Relaxed crystal structures

YAlO3 (Pnma), relaxed in r2SCAN:
{"group": "Pnma", "cell": {"a": 5.324, "b": 7.376, "c": 5.18}, "sites": [["Y", "4c", 0.0525, 0.25, 0.9881], ["Al", "4b", 0, 0, 0.5], ["O", "4c", 0.4786, 0.25, 0.0835], ["O", "8d", 0.2933, 0.044, 0.7064]]}

Y2MgSiO6 (P21/c), relaxed in r2SCAN:
{"group": "P2_1/n", "cell": {"a": 5.19, "b": 5.377, "c": 7.403, "beta": 89.95}, "sites": [["Y", "4e", 0.9866, 0.0571, 0.2507], ["Mg", "2b", 0.5, 0, 0], ["Si", "2c", 0, 0.5, 0], ["O", "4e", 0.0882, 0.4743, 0.2331], ["O", "4e", 0.7209, 0.3121, 0.0438], ["O", "4e", 0.6855, 0.2788, 0.451]]}

Y2MgSiO6 (P21/c), relaxed in r2SCAN0:
{"group": "P2_1/n", "cell": {"a": 5.162, "b": 5.348, "c": 7.356, "beta": 89.94}, "sites": [["Y", "4e", 0.9866, 0.0576, 0.2506], ["Mg", "2b", 0.5, 0, 0], ["Si", "2c", 0, 0.5, 0], ["O", "4e", 0.0876, 0.4745, 0.2329], ["O", "4e", 0.7211, 0.3125, 0.0435], ["O", "4e", 0.6851, 0.2785, 0.4514]]}

LuYAl2O6 (Pmn21), relaxed in r2SCAN:
{"group": "Pmn2_1", "cell": {"a": 7.344, "b": 5.332, "c": 5.143}, "sites": [["Y", "2a", 0, 0.8051, 0.987], ["Lu", "2a", 0, 0.3109, 0.5149], ["Al", "4b", 0.2502, 0.7505, 0.4997], ["O", "2a", 0, 0.2261, 0.0935], ["O", "2a", 0, 0.7243, 0.4146], ["O", "4b", 0.2022, 0.0485, 0.7002], ["O", "4b", 0.2041, 0.5434, 0.7939]]}

YBeAlO4 (Pnma), relaxed in r2SCAN:
{"group": "Pbnm", "cell": {"a": 4.638, "b": 10.552, "c": 5.971}, "sites": [["Al", "4a", 0, 0, 0], ["Y", "4c", 0.9755, 0.2768, 0.25], ["Be", "4c", 0.411, 0.0758, 0.25], ["O", "4c", 0.7545, 0.0731, 0.25], ["O", "4c", 0.2835, 0.4383, 0.25], ["O", "8d", 0.2439, 0.1415, 0.0331]]}

YScAl2O6 (Pmn21), relaxed in r2SCAN:
{"group": "Pmn2_1", "cell": {"a": 7.289, "b": 5.292, "c": 5.057}, "sites": [["Y", "2a", 0, 0.8065, 0.986], ["Sc", "2a", 0, 0.3194, 0.5221], ["Al", "4b", 0.2505, 0.7483, 0.5003], ["O", "2a", 0, 0.2231, 0.1193], ["O", "2a", 0, 0.7106, 0.4122], ["O", "4b", 0.1942, 0.0571, 0.6911], ["O", "4b", 0.1976, 0.5393, 0.792]]}

LaYAl2O6 (Pmn21), relaxed in r2SCAN:
{"group": "Pmn2_1", "cell": {"a": 7.49, "b": 5.33, "c": 5.298}, "sites": [["Y", "2a", 0, 0.79, 0.994], ["La", "2a", 0, 0.2665, 0.5071], ["Al", "4b", 0.2497, 0.7465, 0.5047], ["O", "2a", 0, 0.2326, 0.0573], ["O", "2a", 0, 0.7427, 0.4259], ["O", "4b", 0.2196, 0.0189, 0.7367], ["O", "4b", 0.2101, 0.5348, 0.7904]]}

LuYAl2O6 (Pmc21), relaxed in r2SCAN:
{"group": "Pmc2_1", "cell": {"a": 7.344, "b": 5.141, "c": 5.332}, "sites": [["Y", "2a", 0, 0.7366, 0.055], ["Lu", "2b", 0.5, 0.7645, 0.9384], ["Al", "4c", 0.252, 0.2514, -0.001], ["O", "2a", 0, 0.8349, 0.4772], ["O", "2b", 0.5, 0.6566, 0.5262], ["O", "4c", 0.2058, 0.4528, 0.2954], ["O", "4c", 0.2992, 0.0467, 0.7032]]}

LuYAl2O6 (P21/m), relaxed in r2SCAN:
{"group": "P2_1/m", "cell": {"a": 5.331, "b": 7.343, "c": 5.142, "beta": 89.81}, "sites": [["Y", "2e", 0.0567, 0.25, 0.9868], ["Lu", "2e", 0.5595, 0.25, 0.5146], ["Al", "2c", 0, 0, 0.5], ["Al", "2b", 0.5, 0, 0], ["O", "2e", 0.4782, 0.25, 0.0928], ["O", "2e", 0.9729, 0.25, 0.4144], ["O", "4f", 0.2975, 0.0476, 0.702], ["O", "4f", 0.7947, 0.0458, 0.7958]]}

LuYAl2O6 (Ibca), relaxed in r2SCAN:
{"group": "Ibca", "cell": {"a": 12.219, "b": 12.265, "c": 12.249}, "sites": [["Lu", "8a", 0, 0, 0], ["Al", "8b", 0.25, 0.25, 0.25], ["Lu", "8c", 0.128, 0, 0.25], ["Y", "8d", 0.25, 0.1277, 0], ["Y", "8e", 0, 0.25, 0.1278], ["Al", "8c", 0.3715, 0, 0.25], ["Al", "8d", 0.25, 0.3716, 0], ["Al", "8e", 0, 0.25, 0.3713], ["O", "16f", 0.9688, 0.0611, 0.1626], ["O", "16f", 0.1623, 0.9674, 0.0631], ["O", "16f", 0.0616, 0.1618, 0.9672], ["O", "16f", 0.2005, 0.2798, 0.1011], ["O", "16f", 0.1014, 0.2004, 0.2798], ["O", "16f", 0.2785, 0.1009, 0.2017]]}
